Relaxed structures from a DFT study of Ti at the Σ11 (332)[1-10] symmetric tilt grain boundary in bcc Mo

They can include metastable forms and reference structures, such as a clean host or a free molecule. Learned potentials proposed many of the starting structures, and made any amorphous part.

A periodic cell (Mo151Ti), relaxed in r2SCAN with the first 24 atoms held:
152
Lattice="8.9117 5.225 0 -8.9117 5.225 0 0 0 25.9668" pbc="T T T"
Mo 0 1.098 0.653
Mo -4.456 6.323 0.653
Mo 0 6.323 0.653
Mo 4.456 6.323 0.653
Mo -6.684 4.911 0.96
Mo -2.228 4.911 0.96
Mo 2.228 4.911 0.96
Mo 6.684 4.911 0.96
Mo -4.456 3.46 1.868
Mo 0 3.46 1.868
Mo 4.456 3.46 1.868
Mo 0 8.685 1.868
Mo 0 0.848 24.099
Mo -4.456 6.073 24.099
Mo 0 6.073 24.099
Mo 4.456 6.073 24.099
Mo -2.228 2.299 25.007
Mo 2.228 2.299 25.007
Mo -2.228 7.524 25.007
Mo 2.228 7.524 25.007
Mo -4.456 3.711 25.314
Mo 0 3.711 25.314
Mo 4.456 3.711 25.314
Mo 0 8.936 25.314
Mo -2.229 2.028 2.453
Mo 2.228 2.028 2.455
Mo -2.229 7.252 2.454
Mo 2.227 7.253 2.455
Mo 0 0.584 3.149
Mo -4.455 5.809 3.149
Mo 0.001 5.809 3.15
Mo 4.457 5.809 3.149
Mo -6.683 4.399 3.783
Mo -2.227 4.399 3.786
Mo 2.228 4.399 3.784
Mo 6.685 4.399 3.784
Mo -4.455 2.967 4.493
Mo 0 2.966 4.493
Mo 4.458 2.968 4.495
Mo -0.002 8.192 4.495
Mo -2.225 1.542 5.141
Mo 2.231 1.544 5.141
Mo -2.225 6.769 5.144
Mo 2.232 6.769 5.141
Mo 0.003 0.111 5.819
Mo -4.455 5.338 5.819
Mo 0.003 5.338 5.819
Mo 4.457 5.336 5.819
Mo -2.224 3.914 6.493
Mo 2.231 3.909 6.489
Mo -2.225 9.136 6.495
Mo 2.231 9.134 6.489
Mo 0 2.486 7.163
Mo -4.451 7.708 7.165
Mo 0.004 7.708 7.165
Mo 4.465 7.711 7.163
Mo -6.68 6.278 7.844
Mo -2.225 6.28 7.841
Mo 2.232 6.277 7.844
Mo 6.688 6.279 7.841
Mo -4.453 4.855 8.488
Mo 0.008 4.855 8.49
Mo 4.464 4.853 8.484
Mo 0.003 10.078 8.484
Mo -2.222 3.432 9.202
Mo 2.232 3.417 9.19
Mo 2.237 8.642 9.19
Mo -2.222 8.653 9.199
Mo -0.001 2.015 9.833
Mo -4.431 7.239 9.842
Mo -0.014 7.238 9.842
Mo 4.469 7.239 9.833
Mo -6.695 5.787 10.515
Mo 2.252 5.788 10.516
Mo 6.691 5.774 10.538
Mo -2.222 5.776 10.553
Mo -4.452 4.359 11.103
Mo 0.01 4.36 11.102
Mo 4.451 4.363 11.1
Mo 0.019 9.588 11.099
Mo -2.223 2.913 12.04
Mo 2.22 2.931 12.007
Mo 2.245 8.156 12.004
Ti -2.224 8.122 12.24
Mo -0.002 1.512 12.335
Mo -4.53 6.712 12.328
Mo 0.082 6.715 12.329
Mo 4.468 6.738 12.334
Mo -4.455 4.136 13.632
Mo -0.005 4.137 13.631
Mo 4.453 4.151 13.615
Mo 0.002 9.376 13.615
Mo -6.692 5.549 13.962
Mo 2.237 5.547 13.96
Mo -2.228 5.552 13.959
Mo 6.685 5.575 13.98
Mo -4.436 7.012 14.837
Mo -0.024 7.011 14.838
Mo 0.001 1.786 14.853
Mo 4.45 7.01 14.853
Mo -2.23 3.211 15.438
Mo 2.232 3.201 15.433
Mo 2.222 8.425 15.434
Mo -2.229 8.438 15.459
Mo 4.454 4.649 16.133
Mo -4.458 4.65 16.131
Mo 0.002 4.65 16.13
Mo 0.001 9.874 16.133
Mo -6.683 6.059 16.767
Mo -2.23 6.058 16.775
Mo 2.222 6.059 16.767
Mo 6.681 6.063 16.774
Mo 0.001 2.264 17.477
Mo -4.458 7.487 17.474
Mo 0.002 7.487 17.476
Mo 4.455 7.489 17.477
Mo -2.229 3.688 18.127
Mo 2.227 3.686 18.125
Mo -2.23 8.911 18.124
Mo 2.226 8.911 18.125
Mo -4.457 5.114 18.803
Mo -0.001 5.113 18.803
Mo 4.454 5.113 18.802
Mo 0 10.338 18.802
Mo -2.229 1.314 19.476
Mo 2.227 1.314 19.476
Mo -2.229 6.539 19.476
Mo 2.227 6.538 19.476
Mo -4.457 2.738 20.148
Mo -0.001 2.738 20.148
Mo 4.454 2.739 20.147
Mo -0.001 7.964 20.147
Mo -6.684 4.166 20.825
Mo -2.228 4.167 20.826
Mo 2.228 4.166 20.825
Mo 6.684 4.167 20.826
Mo -0.002 0.363 21.474
Mo -4.458 5.588 21.474
Mo -0.002 5.588 21.474
Mo 4.454 5.588 21.474
Mo -2.228 1.794 22.183
Mo 2.228 1.793 22.182
Mo -2.228 7.018 22.183
Mo 2.228 7.018 22.182
Mo -4.457 3.201 22.818
Mo -0.001 3.201 22.818
Mo 4.455 3.201 22.819
Mo -0.001 8.426 22.819
Mo -6.685 4.646 23.513
Mo -2.229 4.647 23.513
Mo 2.227 4.646 23.513
Mo 6.683 4.647 23.513

A periodic cell (Mo151Ti), relaxed in r2SCAN with the first 24 atoms held:
152
Lattice="8.9117 5.225 0 -8.9117 5.225 0 0 0 25.9668" pbc="T T T"
Mo 0 1.098 0.653
Mo -4.456 6.323 0.653
Mo 0 6.323 0.653
Mo 4.456 6.323 0.653
Mo -6.684 4.911 0.96
Mo -2.228 4.911 0.96
Mo 2.228 4.911 0.96
Mo 6.684 4.911 0.96
Mo -4.456 3.46 1.868
Mo 0 3.46 1.868
Mo 4.456 3.46 1.868
Mo 0 8.685 1.868
Mo 0 0.848 24.099
Mo -4.456 6.073 24.099
Mo 0 6.073 24.099
Mo 4.456 6.073 24.099
Mo -2.228 2.299 25.007
Mo 2.228 2.299 25.007
Mo -2.228 7.524 25.007
Mo 2.228 7.524 25.007
Mo -4.456 3.711 25.314
Mo 0 3.711 25.314
Mo 4.456 3.711 25.314
Mo 0 8.936 25.314
Mo -2.228 7.255 2.448
Mo -2.228 2.028 2.456
Mo 2.228 2.028 2.453
Mo 2.227 7.253 2.453
Mo 0 0.585 3.149
Mo 4.456 5.81 3.149
Mo -4.453 5.812 3.153
Mo -0.002 5.811 3.153
Mo -6.684 4.399 3.784
Mo -2.228 4.403 3.786
Mo 2.23 4.4 3.784
Mo 6.684 4.398 3.786
Mo -4.457 2.97 4.494
Mo 0.001 2.969 4.494
Mo 4.457 2.967 4.494
Mo -0.001 8.192 4.494
Mo -2.225 1.549 5.144
Mo 2.23 1.545 5.141
Mo 2.231 6.769 5.141
Mo -2.225 6.77 5.151
Mo 0 0.117 5.82
Mo -4.457 5.336 5.818
Mo 0.005 5.336 5.817
Mo 4.46 5.343 5.821
Mo -2.226 3.916 6.488
Mo 2.232 3.912 6.494
Mo -2.225 9.144 6.488
Mo 2.23 9.137 6.493
Mo 0.009 2.489 7.166
Mo -4.451 7.713 7.159
Mo 0.004 7.714 7.159
Mo 4.455 7.714 7.165
Mo -6.68 6.277 7.839
Mo -2.224 6.284 7.829
Mo 2.232 6.277 7.839
Mo 6.688 6.293 7.848
Mo -4.435 4.863 8.499
Mo -0.01 4.863 8.498
Mo 4.466 4.862 8.49
Mo 0.001 10.087 8.489
Mo -2.223 3.417 9.205
Mo 2.249 3.419 9.191
Mo -2.222 8.643 9.197
Mo 2.219 8.645 9.191
Mo 0.013 2.018 9.835
Mo -4.448 7.239 9.829
Mo 0.003 7.24 9.83
Mo 4.454 7.242 9.835
Mo -6.681 5.796 10.525
Mo 2.239 5.796 10.525
Mo 6.691 5.802 10.537
Ti -2.222 5.776 10.588
Mo -4.497 4.351 11.114
Mo 0.055 4.351 11.113
Mo 4.466 4.368 11.107
Mo 0.004 9.593 11.106
Mo -2.224 2.914 12.03
Mo 2.225 2.925 12.04
Mo -2.224 8.176 12.049
Mo 2.239 8.15 12.041
Mo 0.01 1.501 12.335
Mo -4.446 6.734 12.313
Mo -0.001 6.734 12.312
Mo 4.454 6.726 12.336
Mo -4.437 4.137 13.636
Mo -0.025 4.138 13.636
Mo 4.442 4.134 13.633
Mo 0.009 9.359 13.632
Mo -6.68 5.544 13.949
Mo 2.222 5.544 13.948
Mo 6.683 5.536 13.941
Mo -2.229 5.564 13.975
Mo -0.004 1.774 14.849
Mo -4.46 6.999 14.843
Mo -0.001 6.999 14.843
Mo 4.455 6.999 14.85
Mo -2.23 3.191 15.446
Mo 2.222 3.197 15.435
Mo -2.23 8.426 15.435
Mo 2.23 8.422 15.435
Mo -4.457 4.645 16.132
Mo 0 4.644 16.131
Mo 4.453 4.643 16.131
Mo 0.001 9.868 16.13
Mo -6.686 6.053 16.767
Mo -2.23 6.054 16.768
Mo 2.225 6.052 16.767
Mo 6.681 6.052 16.768
Mo 0 2.257 17.477
Mo -4.457 7.484 17.474
Mo 0 7.484 17.474
Mo 4.455 7.482 17.477
Mo -2.229 3.681 18.126
Mo 2.225 3.681 18.126
Mo -2.23 8.907 18.125
Mo 2.227 8.906 18.126
Mo -4.457 5.109 18.803
Mo -0.001 5.109 18.803
Mo 4.455 5.108 18.802
Mo 0 10.333 18.802
Mo -2.229 1.31 19.476
Mo 2.227 1.31 19.475
Mo -2.229 6.535 19.474
Mo 2.227 6.535 19.475
Mo -4.457 2.735 20.148
Mo -0.002 2.735 20.148
Mo 4.455 2.735 20.148
Mo -0.002 7.96 20.148
Mo -6.684 4.163 20.825
Mo -2.228 4.164 20.826
Mo 2.228 4.163 20.825
Mo 6.683 4.164 20.824
Mo -0.002 0.361 21.474
Mo -4.458 5.586 21.473
Mo -0.002 5.586 21.473
Mo 4.454 5.586 21.474
Mo -2.228 1.791 22.182
Mo 2.228 1.792 22.182
Mo -2.228 7.017 22.182
Mo 2.228 7.016 22.182
Mo -4.457 3.2 22.818
Mo -0.001 3.2 22.818
Mo 4.455 3.2 22.817
Mo -0.001 8.425 22.818
Mo -6.685 4.646 23.513
Mo -2.229 4.646 23.512
Mo 2.227 4.646 23.513
Mo 6.683 4.646 23.513

A periodic cell (Mo151Ti), relaxed in r2SCAN with the first 24 atoms held:
152
Lattice="8.9117 5.225 0 -8.9117 5.225 0 0 0 25.9668" pbc="T T T"
Mo 0 1.098 0.653
Mo -4.456 6.323 0.653
Mo 0 6.323 0.653
Mo 4.456 6.323 0.653
Mo -6.684 4.911 0.96
Mo -2.228 4.911 0.96
Mo 2.228 4.911 0.96
Mo 6.684 4.911 0.96
Mo -4.456 3.46 1.868
Mo 0 3.46 1.868
Mo 4.456 3.46 1.868
Mo 0 8.685 1.868
Mo 0 0.848 24.099
Mo -4.456 6.073 24.099
Mo 0 6.073 24.099
Mo 4.456 6.073 24.099
Mo -2.228 2.299 25.007
Mo 2.228 2.299 25.007
Mo -2.228 7.524 25.007
Mo 2.228 7.524 25.007
Mo -4.456 3.711 25.314
Mo 0 3.711 25.314
Mo 4.456 3.711 25.314
Mo 0 8.936 25.314
Mo -2.228 2.029 2.457
Mo 2.227 2.03 2.454
Mo -2.229 7.257 2.454
Mo 2.229 7.255 2.455
Mo 0 0.585 3.149
Mo -4.456 5.812 3.149
Mo 0.001 5.813 3.149
Mo 4.457 5.81 3.15
Mo -6.684 4.401 3.784
Mo -2.227 4.404 3.786
Mo 2.229 4.401 3.784
Mo 6.684 4.401 3.792
Mo -4.454 2.974 4.494
Mo -0.001 2.974 4.494
Mo 4.454 2.969 4.49
Mo 0.003 8.194 4.491
Mo 2.23 1.547 5.143
Mo -2.226 1.551 5.139
Mo -2.226 6.775 5.139
Mo 2.231 6.772 5.144
Mo 0.003 0.12 5.816
Mo -4.46 5.343 5.818
Mo 0.008 5.343 5.819
Mo 4.457 5.344 5.816
Mo -2.224 3.926 6.494
Mo 2.229 3.913 6.489
Mo 6.687 3.922 6.478
Mo 2.233 9.138 6.49
Mo 0.002 2.496 7.162
Mo -4.442 7.721 7.172
Mo -0.006 7.722 7.171
Mo 4.463 7.721 7.163
Mo -6.686 6.283 7.839
Mo -2.225 6.275 7.83
Mo 2.239 6.282 7.839
Mo 6.688 6.284 7.841
Mo -4.452 4.861 8.489
Mo 0.008 4.862 8.489
Mo 4.452 4.869 8.486
Mo 0.015 10.095 8.487
Mo -2.222 3.432 9.199
Mo 2.231 3.431 9.199
Ti -2.222 8.665 9.202
Mo 2.236 8.656 9.199
Mo 0.007 2.022 9.833
Mo -4.461 7.239 9.835
Mo 0.017 7.238 9.834
Mo 4.461 7.247 9.833
Mo -6.667 5.808 10.529
Mo -2.221 5.815 10.529
Mo 2.225 5.807 10.53
Mo 6.691 5.818 10.546
Mo -4.447 4.365 11.113
Mo 0.005 4.364 11.112
Mo 4.477 4.367 11.103
Mo -0.008 9.591 11.104
Mo -2.223 2.908 12.014
Mo 2.231 2.923 12.031
Mo 2.233 8.147 12.029
Mo -2.223 8.14 12.05
Mo 0.017 1.503 12.333
Mo -4.454 6.73 12.333
Mo 0.007 6.73 12.334
Mo 4.447 6.729 12.332
Mo -4.456 4.123 13.635
Mo -0.006 4.123 13.633
Mo 4.448 4.126 13.632
Mo 0.002 9.351 13.632
Mo -6.684 5.538 13.95
Mo 2.226 5.538 13.95
Mo 6.683 5.54 13.945
Mo -2.229 5.539 13.953
Mo -4.457 6.992 14.849
Mo -0.005 6.992 14.849
Mo -0.005 1.766 14.851
Mo 4.455 6.991 14.851
Mo -2.23 3.191 15.44
Mo 2.224 3.191 15.438
Mo -2.23 8.418 15.436
Mo 2.227 8.416 15.438
Mo -4.457 4.638 16.132
Mo -0.001 4.638 16.132
Mo 4.454 4.638 16.13
Mo -0.001 9.863 16.13
Mo -6.687 6.048 16.768
Mo -2.231 6.048 16.768
Mo 2.225 6.048 16.768
Mo 6.68 6.046 16.768
Mo -0.001 2.252 17.476
Mo -4.457 7.478 17.477
Mo -0.001 7.478 17.477
Mo 4.455 7.477 17.476
Mo -2.23 3.676 18.126
Mo 2.226 3.677 18.125
Mo -2.23 8.901 18.125
Mo 2.226 8.901 18.126
Mo -4.457 5.105 18.802
Mo -0.001 5.105 18.802
Mo 4.454 5.105 18.803
Mo -0.001 10.33 18.803
Mo 2.226 1.306 19.475
Mo -2.229 6.531 19.475
Mo 2.227 6.531 19.475
Mo 6.682 6.531 19.475
Mo -4.458 2.732 20.148
Mo -0.002 2.732 20.148
Mo 4.454 2.732 20.148
Mo -0.002 7.956 20.148
Mo -6.684 4.16 20.825
Mo -2.229 4.161 20.825
Mo 2.227 4.16 20.825
Mo 6.683 4.16 20.825
Mo -0.002 0.359 21.473
Mo -4.458 5.584 21.474
Mo -0.002 5.584 21.474
Mo 4.454 5.584 21.473
Mo -2.228 1.79 22.182
Mo 2.228 1.79 22.182
Mo -2.228 7.015 22.182
Mo 2.228 7.015 22.182
Mo -4.457 3.198 22.818
Mo -0.001 3.198 22.818
Mo 4.455 3.199 22.819
Mo -0.002 8.424 22.819
Mo -6.685 4.645 23.513
Mo -2.229 4.645 23.513
Mo 2.227 4.645 23.513
Mo 6.683 4.645 23.513

A periodic cell (Mo151Ti), relaxed in r2SCAN with the first 24 atoms held:
152
Lattice="8.9117 5.225 0 -8.9117 5.225 0 0 0 25.9668" pbc="T T T"
Mo 0 1.098 0.653
Mo -4.456 6.323 0.653
Mo 0 6.323 0.653
Mo 4.456 6.323 0.653
Mo -6.684 4.911 0.96
Mo -2.228 4.911 0.96
Mo 2.228 4.911 0.96
Mo 6.684 4.911 0.96
Mo -4.456 3.46 1.868
Mo 0 3.46 1.868
Mo 4.456 3.46 1.868
Mo 0 8.685 1.868
Mo 0 0.848 24.099
Mo -4.456 6.073 24.099
Mo 0 6.073 24.099
Mo 4.456 6.073 24.099
Mo -2.228 2.299 25.007
Mo 2.228 2.299 25.007
Mo -2.228 7.524 25.007
Mo 2.228 7.524 25.007
Mo -4.456 3.711 25.314
Mo 0 3.711 25.314
Mo 4.456 3.711 25.314
Mo 0 8.936 25.314
Mo -2.229 2.033 2.455
Mo 2.228 2.034 2.458
Mo -2.229 7.258 2.457
Mo 2.228 7.258 2.456
Mo 0 0.59 3.149
Mo 0.001 5.815 3.149
Mo -4.456 5.815 3.15
Mo 4.456 5.814 3.151
Mo -6.684 4.407 3.784
Mo -2.227 4.407 3.784
Mo 2.228 4.406 3.785
Mo 6.684 4.406 3.785
Mo -4.455 2.977 4.496
Mo 0 2.976 4.494
Mo 4.457 2.976 4.499
Mo 0.001 8.2 4.493
Mo -2.228 1.557 5.142
Mo 2.228 1.555 5.141
Mo -2.223 6.779 5.141
Mo 2.233 6.783 5.142
Mo 0.001 0.125 5.822
Mo -4.454 5.35 5.817
Mo 0.003 5.35 5.821
Mo 4.458 5.35 5.819
Mo -6.686 3.928 6.489
Mo -2.219 3.928 6.489
Mo 2.232 3.929 6.488
Mo 6.687 3.929 6.489
Mo 0.001 2.497 7.163
Mo -4.451 7.726 7.152
Mo 0.009 7.723 7.162
Mo 4.461 7.732 7.17
Mo -6.672 6.304 7.848
Mo -2.231 6.303 7.848
Mo 2.233 6.306 7.839
Mo 6.687 6.306 7.839
Mo -4.45 4.864 8.48
Mo 0.014 4.872 8.49
Mo 4.463 4.864 8.5
Mo -0.001 10.097 8.489
Mo -2.22 3.448 9.199
Mo 2.216 3.46 9.188
Mo -2.203 8.685 9.188
Mo 2.233 8.673 9.199
Mo 0.005 2.039 9.837
Ti -4.449 7.264 9.833
Mo 0.008 7.264 9.836
Mo 4.462 7.266 9.835
Mo -6.685 5.813 10.53
Mo -2.211 5.815 10.53
Mo 2.232 5.824 10.528
Mo 6.697 5.824 10.527
Mo -4.447 4.411 11.114
Mo 0.003 4.402 11.12
Mo 4.463 4.407 11.113
Mo 0.013 9.626 11.12
Mo -2.222 2.937 12.011
Mo 2.248 2.948 11.989
Mo -2.238 8.175 11.987
Mo 2.232 8.16 12.01
Mo 0.008 1.533 12.338
Mo 4.462 6.746 12.329
Mo -4.449 6.768 12.342
Mo 0.004 6.759 12.339
Mo -4.46 4.113 13.636
Mo -0.002 4.117 13.636
Mo 4.453 4.114 13.632
Mo -0.004 9.341 13.636
Mo -6.685 5.525 13.932
Mo -2.229 5.524 13.932
Mo 2.228 5.528 13.929
Mo 6.682 5.527 13.93
Mo -0.006 1.748 14.862
Mo -4.46 6.965 14.859
Mo -0.002 6.973 14.863
Mo 4.452 6.976 14.857
Mo -2.23 3.18 15.435
Mo 2.227 3.178 15.432
Mo -2.233 8.403 15.432
Mo 2.225 8.405 15.436
Mo -4.458 4.626 16.132
Mo -0.001 4.627 16.131
Mo 4.454 4.626 16.128
Mo -0.003 9.852 16.131
Mo -6.687 6.037 16.767
Mo -2.232 6.037 16.767
Mo 2.225 6.036 16.768
Mo 6.679 6.036 16.768
Mo -0.001 2.244 17.477
Mo -4.457 7.47 17.48
Mo -0.001 7.469 17.477
Mo 4.455 7.468 17.476
Mo -2.231 3.667 18.124
Mo 2.225 3.667 18.124
Mo -2.231 8.892 18.124
Mo 2.225 8.893 18.124
Mo -4.458 5.097 18.802
Mo -0.002 5.097 18.802
Mo 4.454 5.097 18.802
Mo -0.002 10.322 18.802
Mo -6.686 6.524 19.476
Mo -2.229 6.524 19.476
Mo 2.226 6.524 19.475
Mo 6.682 6.524 19.475
Mo -4.458 2.726 20.148
Mo -0.002 2.726 20.148
Mo 4.454 2.726 20.147
Mo -0.002 7.951 20.148
Mo -6.685 4.155 20.825
Mo -2.229 4.155 20.825
Mo 2.227 4.155 20.824
Mo 6.683 4.155 20.824
Mo -0.003 0.355 21.474
Mo -4.458 5.579 21.474
Mo -0.002 5.58 21.474
Mo 4.454 5.579 21.473
Mo -2.228 1.786 22.182
Mo 2.228 1.786 22.182
Mo -2.228 7.011 22.182
Mo 2.228 7.011 22.182
Mo -4.458 3.196 22.817
Mo -0.001 3.196 22.817
Mo 4.454 3.196 22.817
Mo -0.001 8.421 22.818
Mo -6.685 4.642 23.513
Mo -2.229 4.642 23.513
Mo 2.227 4.642 23.513
Mo 6.683 4.642 23.513

A periodic cell (Mo151Ti), relaxed in r2SCAN with the first 24 atoms held:
152
Lattice="8.9117 5.225 0 -8.9117 5.225 0 0 0 25.9668" pbc="T T T"
Mo 0 1.098 0.653
Mo -4.456 6.323 0.653
Mo 0 6.323 0.653
Mo 4.456 6.323 0.653
Mo -6.684 4.911 0.96
Mo -2.228 4.911 0.96
Mo 2.228 4.911 0.96
Mo 6.684 4.911 0.96
Mo -4.456 3.46 1.868
Mo 0 3.46 1.868
Mo 4.456 3.46 1.868
Mo 0 8.685 1.868
Mo 0 0.848 24.099
Mo -4.456 6.073 24.099
Mo 0 6.073 24.099
Mo 4.456 6.073 24.099
Mo -2.228 2.299 25.007
Mo 2.228 2.299 25.007
Mo -2.228 7.524 25.007
Mo 2.228 7.524 25.007
Mo -4.456 3.711 25.314
Mo 0 3.711 25.314
Mo 4.456 3.711 25.314
Mo 0 8.936 25.314
Mo -2.229 2.031 2.455
Mo 2.227 2.031 2.454
Mo -2.228 7.257 2.454
Mo 2.228 7.256 2.455
Mo 0 0.588 3.149
Mo -4.455 5.813 3.15
Mo 0.001 5.813 3.149
Mo 4.457 5.813 3.15
Mo -6.683 4.405 3.785
Mo -2.228 4.405 3.784
Mo 2.229 4.405 3.788
Mo 6.684 4.405 3.788
Mo -4.455 2.972 4.495
Mo 0.001 2.973 4.493
Mo 4.456 2.974 4.494
Mo 0.001 8.198 4.494
Mo -2.226 1.55 5.143
Mo 2.23 1.552 5.141
Mo -2.224 6.777 5.141
Mo 2.232 6.776 5.143
Mo 0.003 0.122 5.819
Mo -4.453 5.346 5.822
Mo 0.002 5.346 5.82
Mo 4.458 5.345 5.825
Mo -6.678 3.925 6.492
Mo -2.226 3.924 6.491
Mo 2.231 3.922 6.49
Mo 6.689 3.922 6.491
Mo 0.005 2.496 7.166
Mo -4.451 7.722 7.163
Mo 0.005 7.721 7.166
Mo 4.461 7.72 7.168
Mo -6.685 6.296 7.839
Mo -2.218 6.296 7.84
Mo 2.233 6.296 7.838
Mo 6.688 6.296 7.839
Mo -4.449 4.874 8.492
Mo 0.003 4.865 8.487
Mo 4.463 4.871 8.487
Mo 0.009 10.09 8.488
Mo -2.222 3.445 9.195
Mo 2.242 3.449 9.21
Mo -2.228 8.674 9.21
Mo 2.237 8.67 9.194
Mo -0.002 2.025 9.833
Mo 0.015 7.25 9.833
Mo -4.45 7.25 9.825
Mo 4.462 7.244 9.853
Mo -6.676 5.809 10.524
Mo -2.22 5.81 10.524
Mo 2.213 5.829 10.527
Mo 6.714 5.83 10.527
Mo -4.447 4.389 11.107
Mo 0 4.383 11.118
Ti 4.463 4.381 11.114
Mo 0.016 9.608 11.117
Mo -2.221 2.931 12.022
Mo 2.222 2.929 12.003
Mo -2.214 8.155 12.001
Mo 2.232 8.155 12.023
Mo 0.015 1.517 12.336
Mo -0.004 6.742 12.336
Mo -4.45 6.757 12.325
Mo 4.461 6.77 12.347
Mo -4.458 4.122 13.627
Mo -0.001 4.121 13.635
Mo 4.453 4.126 13.641
Mo -0.003 9.346 13.635
Mo -6.688 5.531 13.944
Mo -2.226 5.531 13.943
Mo 2.232 5.531 13.916
Mo 6.678 5.531 13.916
Mo -0.005 1.758 14.858
Mo -4.46 6.979 14.853
Mo -0.001 6.983 14.858
Mo 4.452 6.99 14.865
Mo -2.233 3.184 15.437
Mo 2.223 3.183 15.437
Mo -2.227 8.408 15.436
Mo 2.228 8.41 15.437
Mo -4.457 4.637 16.13
Mo 0 4.633 16.13
Mo 4.454 4.631 16.114
Mo -0.003 9.858 16.13
Mo -6.687 6.042 16.767
Mo -2.232 6.042 16.767
Mo 2.225 6.041 16.767
Mo 6.68 6.042 16.767
Mo -0.001 2.248 17.477
Mo -4.457 7.473 17.475
Mo 0 7.473 17.477
Mo 4.455 7.468 17.473
Mo -2.231 3.671 18.124
Mo 2.227 3.673 18.122
Mo -2.233 8.898 18.122
Mo 2.226 8.896 18.124
Mo -4.457 5.1 18.801
Mo -0.002 5.101 18.802
Mo 4.454 5.1 18.804
Mo -0.001 10.326 18.802
Mo -6.685 6.528 19.475
Mo -2.23 6.528 19.474
Mo 2.226 6.527 19.475
Mo 6.682 6.527 19.474
Mo -4.458 2.729 20.149
Mo -0.002 2.729 20.147
Mo 4.454 2.728 20.148
Mo -0.002 7.955 20.147
Mo -6.685 4.158 20.824
Mo -2.229 4.158 20.824
Mo 2.227 4.158 20.825
Mo 6.683 4.158 20.825
Mo -0.002 0.357 21.473
Mo -4.458 5.582 21.473
Mo -0.002 5.582 21.473
Mo 4.454 5.582 21.472
Mo -2.228 1.788 22.182
Mo 2.228 1.788 22.182
Mo -2.228 7.013 22.182
Mo 2.228 7.013 22.182
Mo -4.457 3.198 22.817
Mo -0.002 3.197 22.818
Mo 4.454 3.197 22.817
Mo -0.002 8.423 22.818
Mo -6.685 4.644 23.512
Mo -2.229 4.644 23.513
Mo 2.227 4.644 23.511
Mo 6.683 4.644 23.511
